Relaxed structures from a DFT study of the aqueous equilibrium [Y(HO2)2(H2O)5]⁺ ⇌ [Y(HO2)2(OH)(H2O)3] + H2O + H⁺; ligand, in any protonation state: peroxide

They can include metastable forms and fragments. Learned potentials proposed many of the starting structures.

A dissolved species (12 H, 9 O and 1 Y atoms, charge +1, singlet), relaxed in B3LYP-D4 in a continuum of water:
22
pbc="F F F"
Y -0.184 0.015 0.025
O -2.099 -0.492 1.036
O -2.507 0.691 0.256
O 0.725 2.011 2.397
O 0.268 2.004 1.011
O -0.065 1.777 -1.652
O 0.247 -2.397 0.038
O 2.079 -0.217 -0.812
O 0.816 -0.597 2.136
O -1.135 -0.791 -2.07
H -3.068 0.322 -0.45
H -0.063 2.302 2.888
H -0.853 1.935 -2.197
H 0.144 2.633 -1.241
H -0.238 -2.953 -0.592
H 0.17 -2.848 0.894
H 2.638 0.577 -0.833
H 2.642 -0.925 -0.461
H 1.695 -1.005 2.119
H 0.935 0.306 2.529
H -0.654 -0.655 -2.902
H -1.493 -1.692 -2.118

A dissolved species (14 H, 10 O and 1 Y atoms, charge +1, singlet), relaxed in B3LYP-D4 in a continuum of water:
25
pbc="F F F"
Y -0.173 -0.082 -0.14
O 1.105 1.694 -2.405
O -0.207 1.123 -2.09
O -1.118 -1.614 2.448
O -1.214 -1.784 0.996
O -1.249 0.98 1.774
O -0.589 -1.942 -1.672
O -2.478 0.299 -0.856
O 1.354 -0.776 1.631
O 1.961 -0.588 -1.232
O 1.083 1.971 0.285
H -3.111 0.498 -0.147
H 2.069 0.156 -1.862
H 1.88 1.938 0.836
H -0.716 1.62 2.27
H 0.199 -2.22 -2.166
H -1.686 -2.322 2.793
H 1.909 -0.119 2.078
H 0.944 2.178 -3.232
H -1.386 0.216 2.378
H -2.578 1.018 -1.502
H 0.786 -1.171 2.323
H -0.914 -2.745 -1.232
H 2.749 -0.574 -0.667
H 1.379 2.247 -0.608

A dissolved species (10 H, 8 O and 1 Y atoms, charge +1, singlet), relaxed in B3LYP-D4 in a continuum of water:
19
pbc="F F F"
Y -0.391 -0.203 -0.212
O -2.352 -0.1 0.833
O -1.679 -1.204 1.542
O -0.583 -1.048 -2.26
O -1.179 -2.118 -1.435
O 1.293 -1.748 0.509
O -1.304 1.841 -1.094
O 0.459 1.171 1.601
O 1.557 0.841 -1.222
H -1.475 -0.828 2.417
H -0.52 -2.835 -1.473
H 1.145 -2.245 1.33
H 2.215 -1.448 0.545
H -1.929 2.349 -0.552
H -0.705 2.493 -1.491
H -0.147 1.834 1.97
H 1.314 1.621 1.512
H 2.203 1.309 -0.669
H 2.078 0.319 -1.852

A dissolved species (16 H, 11 O and 1 Y atoms, charge +1, singlet), relaxed in B3LYP-D4 in a continuum of water:
28
pbc="F F F"
Y 0.185 0.138 0.057
O -0.776 2.369 -2.081
O -0.187 2.246 -0.749
O -1.76 -2.478 0.64
O -1.158 -1.434 1.463
O 0.56 -2.19 -0.687
O 1.294 -0.908 2.017
O 2.555 -0.007 -0.544
O -1.279 1.095 1.832
O -2.031 -0.26 -0.88
O 1.485 1.896 1.263
O 0.484 0.086 -2.395
H -0.348 3.169 -2.43
H -2.235 -3.032 1.283
H -0.183 -2.688 -0.283
H 1.368 -2.584 -0.326
H 1.413 -0.374 2.817
H 0.473 -1.442 2.158
H 3.116 0.649 -0.1
H 2.665 0.15 -1.496
H -1.77 0.247 1.926
H -1.917 1.745 1.5
H -2.126 -0.281 -1.845
H -2.307 -1.143 -0.556
H 1.29 2.708 0.763
H 1.148 2.064 2.158
H 0.052 -0.647 -2.859
H -0.009 0.906 -2.646

A dissolved species (14 H, 10 O and 1 Y atoms, charge +1, singlet), relaxed in B3LYP-D4 in a continuum of water:
25
pbc="F F F"
Y 0.139 0.018 0.272
O -1.037 -2.21 -1.975
O -0.051 -1.123 -2.09
O 0.648 -0.268 2.419
O -0.762 -0.694 2.425
O 1.736 1.821 0.8
O -2.109 -0.437 -0.469
O 0.206 1.572 -1.617
O 2.358 -0.601 -0.465
O 0.129 -2.416 0.305
O -1.213 1.882 1.081
H 0.763 -1.578 -2.364
H -1.223 0.048 2.857
H 1.788 2.586 0.206
H 1.673 2.187 1.696
H -2.718 -0.749 0.217
H -1.944 -1.227 -1.09
H -0.137 1.132 -2.413
H -0.287 2.404 -1.54
H 2.575 -1.546 -0.462
H 3.088 -0.156 -0.006
H -0.398 -2.613 -0.54
H -0.376 -2.797 1.038
H -2.062 2.011 0.63
H -0.786 2.754 1.085

A dissolved species (16 H, 11 O and 1 Y atoms, charge +1, singlet), relaxed in B3LYP-D4 in a continuum of water:
28
pbc="F F F"
Y -0.044 0.149 -0.074
O -0.302 -2.106 0.195
O -0.911 -2.771 -0.958
O 2.023 -0.212 2.557
O 0.7 -0.764 2.233
O -1.804 0.251 1.652
O -2.095 -0.395 -1.307
O -1.415 2.216 -0.358
O 0.522 -0.851 -2.264
O 0.801 1.8 1.503
O 0.988 1.812 -1.58
O 2.352 -0.305 0.022
H -1.084 -3.669 -0.63
H 0.859 -1.718 2.123
H -2.599 -0.273 1.468
H -1.426 -0.128 2.464
H -2.092 -1.377 -1.32
H -2.926 -0.131 -0.883
H -2.174 2.229 0.247
H -1.792 2.354 -1.242
H 0.208 -1.775 -2.202
H 1.47 -0.908 -2.456
H 1.433 1.244 2.061
H 1.332 2.509 1.11
H 1.022 2.721 -1.244
H 1.894 1.608 -1.861
H 2.483 -0.317 1.032
H 2.577 -1.195 -0.291

A dissolved species (14 H, 10 O and 1 Y atoms, charge +1, singlet), relaxed in B3LYP-D4 in a continuum of water:
25
pbc="F F F"
Y -0.153 0.274 -0.141
O -0.618 1.967 -1.536
O -1.41 0.877 -2.135
O 1.687 -1.188 0.266
O 1.225 -2.467 0.805
O -0.522 2.118 1.454
O -2.532 0.342 0.482
O 1.973 1.495 -0.012
O -0.31 -0.677 2.12
O 1.176 -0.483 -2.177
O -1.006 -1.943 -0.671
H -0.902 0.633 -2.929
H 2.049 -2.959 0.954
H 0.031 2.123 2.252
H -0.441 3.008 1.077
H -3.146 0.376 -0.268
H -2.729 1.132 1.011
H 1.941 2.356 0.435
H 2.646 0.981 0.465
H -1.194 -0.882 2.461
H 0.162 -1.533 2.044
H 1.803 0.17 -2.521
H 1.677 -1.012 -1.504
H -0.328 -2.556 -0.316
H -1.079 -2.149 -1.616

A dissolved species (12 H, 9 O and 1 Y atoms, charge +1, singlet), relaxed in B3LYP-D4 in a continuum of water:
22
pbc="F F F"
Y -0.064 0.084 -0.14
O 0.704 1.035 -2.238
O 1.695 1.054 -1.146
O -2.051 -0.692 -1.248
O -1.442 -1.742 -0.409
O 0.88 -1.715 -1.742
O 0.999 1.395 1.625
O -1.65 0.264 1.708
O -1.208 2.207 -0.432
O 1.043 -1.508 1.304
H 0.979 0.272 -2.78
H -1.906 -1 -2.161
H 1.672 -2.182 -1.433
H 0.12 -2.278 -1.488
H 1.874 1.752 1.405
H 1.086 1.017 2.515
H -1.445 0.777 2.504
H -2.029 -0.573 2.02
H -0.698 2.916 -0.856
H -1.601 2.608 0.36
H 1.127 -2.417 0.975
H 1.916 -1.275 1.656

A dissolved species (10 H, 8 O and 1 Y atoms, charge +1, singlet), relaxed in B3LYP-D4 in a continuum of water:
19
pbc="F F F"
Y -0.395 -0.204 -0.214
O -2.353 -0.091 0.835
O -1.688 -1.204 1.539
O -0.592 -1.06 -2.258
O -1.186 -2.125 -1.426
O 1.295 -1.746 0.502
O -1.297 1.844 -1.09
O 0.465 1.157 1.604
O 1.544 0.837 -1.239
H -1.482 -0.835 2.416
H -0.528 -2.843 -1.461
H 1.139 -2.266 1.307
H 2.212 -1.434 0.564
H -1.921 2.355 -0.551
H -0.697 2.493 -1.491
H -0.117 1.856 1.942
H 1.345 1.56 1.539
H 2.132 1.412 -0.724
H 2.125 0.292 -1.792

A dissolved species with 12 outer waters (34 H, 20 O and 1 Y atoms, charge +1, singlet), relaxed in B3LYP-D4 in a continuum of water:
55
pbc="F F F"
Y -1.038 0.298 -0.415
O -2.936 1.077 0.562
O -2.464 0.062 1.512
O -0.891 -1.563 -1.662
O -2.083 -1.864 -0.866
O 0.369 -0.608 1.329
O -1.946 1.526 -2.211
O -0.071 2.345 0.308
O 1.073 0.564 -1.647
H -2.004 0.555 2.24
H -1.725 -2.469 -0.154
H 0.197 -0.047 2.126
H 1.347 -0.653 1.184
H -2.22 2.453 -1.979
H -1.325 1.593 -2.976
H -0.598 2.94 0.88
H 0.878 2.387 0.538
H 1.716 1.119 -1.148
H 1.486 -0.332 -1.699
O -0.651 0.924 3.343
H -0.367 1.837 3.497
H -0.55 0.443 4.205
O -0.301 -0.673 5.496
H 0.207 -0.301 6.234
H 0.318 -1.295 5.042
O 0.059 1.404 -4.072
H 0.439 2.243 -4.373
H 0.598 1.14 -3.29
O 1.853 -2.846 -4.14
H 0.877 -2.71 -4.25
H 1.997 -3.79 -4.306
O 2.657 1.825 0.24
H 3.454 2.349 0.073
H 2.964 0.927 0.497
O 1.292 -2.346 3.974
H 2.242 -2.247 4.14
H 1.16 -1.991 3.079
O 1.777 -2.095 -1.497
H 0.798 -2.147 -1.38
H 1.932 -2.421 -2.417
O -0.836 -2.291 -4.224
H -0.962 -2.047 -3.264
H -1.389 -3.074 -4.364
O -2.315 3.535 1.261
H -2.785 3.891 2.028
H -2.639 2.593 1.128
O 2.976 -0.891 0.656
H 3.551 -1.454 1.196
H 2.73 -1.421 -0.14
O -2.715 4.025 -1.436
H -2.109 4.711 -1.755
H -2.589 4.005 -0.458
O -0.87 -3.118 1.156
H -0.219 -3.779 0.877
H -0.349 -2.3 1.323

A dissolved species with 12 outer waters (36 H, 21 O and 1 Y atoms, charge +1, singlet), relaxed in B3LYP-D4 in a continuum of water:
58
pbc="F F F"
Y -0.652 0.861 0.098
O -0.07 1.716 -2.167
O 0.974 1.907 -1.159
O -2.621 0.191 -1.122
O -2.256 -0.795 -0.101
O 0.594 -1.001 -0.978
O 0.611 2.231 1.641
O -2.222 1.451 1.913
O -1.71 3.047 -0.282
O 0.064 -0.63 1.904
H 0.285 1.021 -2.778
H -2.453 -0.284 -1.997
H 1.551 -1.153 -0.778
H 0.134 -1.865 -0.848
H 1.593 2.21 1.528
H 0.444 2.018 2.58
H -1.787 1.405 2.79
H -2.985 0.825 1.961
H -1.019 3.734 -0.455
H -2.139 3.295 0.551
H -0.246 -1.563 1.933
H 1.06 -0.673 1.965
O 3.313 1.995 1.338
H 3.54 1.853 0.387
H 3.938 2.652 1.678
O -0.418 1.082 3.98
H -0.343 0.877 4.923
H -0.222 0.255 3.485
O 0.531 -0.474 -3.615
H 1.301 -0.703 -4.156
H 0.689 -0.847 -2.711
O -4.18 -0.46 1.654
H -4.136 -1.154 2.328
H -3.498 -0.717 0.963
O 3.505 1.309 -1.307
H 3.998 1.759 -2.008
H 2.535 1.535 -1.439
O -2.216 -1.012 -3.44
H -1.272 -0.868 -3.663
H -2.305 -1.991 -3.342
O 2.752 -0.654 2.066
H 3.004 0.291 1.976
H 3.022 -1.036 1.202
O -1.141 -3.091 -0.679
H -1.681 -2.258 -0.543
H -1.006 -3.424 0.232
O -2.314 -3.761 -3.037
H -3.207 -4.113 -2.902
H -1.921 -3.699 -2.132
O 3.271 -1.278 -0.584
H 3.751 -1.944 -1.098
H 3.521 -0.395 -0.955
O 0.525 4.511 -0.906
H 0.842 3.565 -0.984
H 0.96 4.859 -0.113
O -0.727 -3.303 2.085
H -0.039 -3.856 2.488
H -1.518 -3.453 2.628

A dissolved species with 12 outer waters (38 H, 22 O and 1 Y atoms, charge +1, singlet), relaxed in B3LYP-D4 in a continuum of water:
61
pbc="F F F"
Y -0.202 -0.298 -0.025
O -0.544 1.562 -1.324
O -1.45 0.618 -1.976
O 1.404 -1.934 0.678
O 0.835 -3.184 1.173
O -0.49 1.472 1.696
O -2.626 -0.252 0.422
O 1.995 0.692 0.34
O -0.838 -1.42 2.145
O 1.188 -0.71 -2.083
O -1.097 -2.376 -0.797
H -1.048 0.43 -2.856
H 1.513 -3.473 1.839
H -0.146 1.198 2.577
H -0.078 2.346 1.494
H -3.194 -0.534 -0.336
H -2.989 0.601 0.743
H 2.243 1.622 0.114
H 2.402 0.492 1.203
H -1.797 -1.557 2.086
H -0.402 -2.297 2
H 1.615 0.151 -2.306
H 1.92 -1.357 -1.923
H -0.539 -3.145 -0.602
H -1.476 -2.496 -1.704
O -2.27 -2.406 -3.232
H -2.427 -3.21 -3.749
H -1.666 -1.836 -3.768
O 2.807 -3.626 3.029
H 2.914 -2.655 3.152
H 2.496 -3.958 3.885
O 2.718 -0.833 2.703
H 2.2 -1.259 1.958
H 2.027 -0.472 3.296
O 1.704 1.935 -2.732
H 0.809 1.887 -2.301
H 2.225 2.432 -2.072
O 2.588 3.256 -0.364
H 3.385 3.653 0.018
H 1.821 3.674 0.101
O 0.334 4.003 0.943
H -0.481 4.086 0.376
H 0.293 4.726 1.586
O 2.983 -2.583 -1.278
H 2.453 -2.384 -0.441
H 3.875 -2.247 -1.107
O 0.39 0.174 3.959
H -0.153 -0.53 3.533
H 0.066 0.26 4.868
O -0.464 -0.646 -4.217
H 0.295 -0.821 -3.609
H -0.088 -0.419 -5.081
O -1.863 3.753 -0.612
H -2.474 3.42 0.075
H -1.424 2.919 -0.95
O -3.104 2.26 1.481
H -2.189 2.056 1.786
H -3.626 2.433 2.279
O -4.186 -1.164 -1.653
H -4.604 -0.443 -2.147
H -3.566 -1.585 -2.292

A dissolved species (13 H, 10 O and 1 Y atoms, singlet), relaxed in B3LYP-D4 in a continuum of water:
24
pbc="F F F"
Y -0.224 -0.027 0.142
O -1.707 0.094 1.837
O -1.179 -1.267 2.043
O 1.904 0.963 -0.233
O 2.659 0.062 -1.114
O -2.229 0.805 -1.046
O 0.203 0.103 -2.318
O 1.163 -1.842 -0.142
O -1.357 -2.082 -0.808
O 1.364 0.224 2.164
O -0.319 2.403 0.535
H -0.439 -2.444 -0.728
H -2.529 0.248 -1.781
H 1.166 0.988 2.727
H 1.495 -2.26 0.665
H -0.091 0.928 -2.735
H 0.552 2.832 0.529
H -0.57 -1.164 2.796
H 2.311 -0.827 -0.792
H -2.998 0.884 -0.459
H 1.185 0.151 -2.299
H 1.93 0.577 1.419
H -1.543 -2.041 -1.759
H -0.745 2.69 1.358

A dissolved species (9 H, 8 O and 1 Y atoms, singlet), relaxed in B3LYP-D4 in a continuum of water:
18
pbc="F F F"
Y -0.013 0.518 -0.121
O 0.343 2.464 0.924
O 1.717 1.925 0.846
O 0.493 1.139 -2.215
O -0.86 1.711 -2.06
O 0.309 -0.711 1.963
O -2.141 0.371 0.552
O 1.934 -0.9 -0.552
O -1.172 -1.504 -1.059
H 1.922 1.681 1.767
H -1.417 1.147 -2.626
H -0.492 -0.888 2.481
H 0.82 -1.535 1.981
H -2.786 1.027 0.255
H 1.789 -1.666 -1.13
H 2.434 -1.243 0.206
H -0.95 -2.373 -0.69
H -1.928 -1.163 -0.523

A dissolved species (11 H, 9 O and 1 Y atoms, singlet), relaxed in B3LYP-D4 in a continuum of water:
21
pbc="F F F"
Y -0.221 0.466 0.131
O 0.208 -1.854 0.635
O -0.91 -2.697 1.053
O -0.586 0.929 2.294
O 0.268 2.065 1.893
O -1.502 1.931 -0.885
O 0.023 -0.977 -1.871
O -2.371 -0.647 0.307
O 1.31 1.847 -1.202
O 2.131 -0.106 0.736
H -0.849 -3.459 0.452
H 1.125 1.871 2.314
H -2.463 1.829 -0.877
H 0.226 -1.717 -1.251
H 0.805 -0.871 -2.435
H -2.888 -0.723 -0.509
H -2.106 -1.568 0.559
H 0.851 2.623 -1.562
H 2.12 2.19 -0.793
H 2.016 -1.048 0.964
H 2.813 -0.085 0.046

A dissolved species (15 H, 11 O and 1 Y atoms, singlet), relaxed in B3LYP-D4 in a continuum of water:
27
pbc="F F F"
Y 0.018 0.06 0.03
O 0.363 3.022 1.279
O 0.951 1.683 1.36
O -1.91 -2.482 0.451
O -2.079 -1.207 -0.251
O -2.083 0.981 1.101
O -0.887 -0.343 -2.372
O -0.21 -1.213 1.949
O 0.582 -2.251 -0.734
O 1.883 0.505 -1.494
O 2.206 -0.753 1.123
O -0.585 2.2 -1.034
H 1.145 3.598 1.284
H -1.337 -2.169 1.222
H -2.498 1.717 0.627
H -2.482 0.15 0.721
H -0.318 -0.943 -2.878
H -1.516 -0.934 -1.881
H -0.585 -0.735 2.702
H 1.318 -2.651 -0.245
H -0.221 -2.736 -0.439
H 2.697 0.028 -1.267
H 1.726 0.316 -2.432
H 2.633 0.006 1.55
H 1.527 -1.075 1.776
H -0.27 2.813 -0.323
H -0.069 2.415 -1.825

A dissolved species with 12 outer waters (33 H, 20 O and 1 Y atoms, singlet), relaxed in B3LYP-D4 in a continuum of water:
54
pbc="F F F"
Y -0.253 0.089 -0.313
O -0.363 1.966 0.963
O 1.082 1.725 0.855
O 0.363 1.004 -2.299
O -1.051 1.39 -2.177
O -0.107 -1.22 1.755
O -2.51 -0.101 0.078
O 1.923 -1.002 -0.435
O -0.626 -2.051 -1.386
H 1.336 1.34 1.742
H -1.523 0.808 -2.846
H -0.998 -1.252 2.187
H 0.165 -2.143 1.554
H -2.972 0.744 -0.025
H 2.295 -1.22 -1.33
H 2.664 -0.655 0.124
H -0.28 -2.796 -0.856
H -1.582 -2.219 -1.555
O 1.755 0.341 3.045
H 1.096 -0.328 2.746
H 1.388 0.72 3.882
O -3.267 -1.724 -1.795
H -3.102 -1.08 -1.024
H -4.063 -2.234 -1.589
O 0.956 -3.407 0.493
H 1.523 -4.163 0.702
H 1.547 -2.688 0.169
O -1.58 1.689 3.374
H -1.079 1.81 2.524
H -2.037 0.831 3.251
O 0.621 -0.75 -4.263
H 0.87 -0.291 -5.079
H 0.532 -0.033 -3.567
O -0.523 4.359 -0.204
H -0.495 3.481 0.273
H -0.21 5.009 0.442
O -2.626 -0.795 2.563
H -3.327 -1.432 2.762
H -2.713 -0.544 1.579
O 2.769 -1.767 -2.887
H 2.045 -1.443 -3.48
H 3.57 -1.321 -3.202
O 3.827 -0.053 1.268
H 3.238 0.083 2.044
H 4.46 -0.733 1.544
O 0.448 1.476 5.159
H -0.359 1.55 4.581
H 0.203 0.855 5.862
O -2.213 -0.287 -3.904
H -2.649 -0.897 -3.265
H -1.374 -0.72 -4.16
O 1.373 3.546 -2.155
H 0.76 3.922 -1.487
H 1.071 2.608 -2.238

A dissolved species with 12 outer waters (37 H, 22 O and 1 Y atoms, singlet), relaxed in B3LYP-D4 in a continuum of water:
60
pbc="F F F"
Y 0.589 0.366 0.123
O -0.572 -0.325 1.954
O 0.319 -1.471 1.769
O 2.414 1.984 -0.165
O 3.322 1.477 -1.191
O -1.612 1.107 -0.788
O 0.872 1.004 -2.301
O 2.437 -0.842 -0.481
O -0.509 -1.579 -0.967
O 2.299 0.933 2.162
O 0.035 2.475 1.186
H 0.196 -2.101 -1.434
H -1.892 0.603 -1.58
H 1.768 1.599 2.628
H 2.9 -1.26 0.259
H 0.35 1.827 -2.475
H 0.24 3.285 0.677
H 0.943 -1.428 2.545
H 3.231 0.488 -1.003
H -2.388 1.093 -0.172
H 1.813 1.288 -2.276
H 2.671 1.425 1.373
H -1.118 -1.292 -1.685
H -0.823 2.615 1.664
O -0.81 0.863 4.314
H -0.608 0.36 3.476
H 0.015 1.32 4.537
O -2.017 -0.548 -3.034
H -1.247 -0.751 -3.623
H -2.764 -1.068 -3.363
O 1.628 -2.625 -2.224
H 2.069 -1.993 -1.571
H 1.911 -3.534 -1.984
O 1.211 4.226 -0.642
H 1.814 3.418 -0.537
H 1.751 5.012 -0.476
O -0.703 3.257 -2.359
H -1.21 2.714 -1.719
H -0.067 3.759 -1.799
O 2.199 -1.307 3.698
H 2.453 -0.457 3.273
H 1.869 -1.065 4.577
O -3.013 -1.374 2.028
H -2.938 -2.112 1.384
H -2.085 -1.003 2.051
O -3.684 0.987 0.97
H -3.596 0.061 1.333
H -4.605 1.092 0.69
O 0.44 -0.958 -4.181
H 0.668 -0.183 -3.616
H 0.821 -1.702 -3.667
O -2.309 -3.364 0.187
H -2.909 -3.609 -0.534
H -1.638 -2.774 -0.231
O -2.229 2.649 2.659
H -1.844 2.055 3.343
H -2.837 2.082 2.135
O 2.404 -5.221 -1.51
H 1.659 -5.729 -1.15
H 2.717 -5.752 -2.259
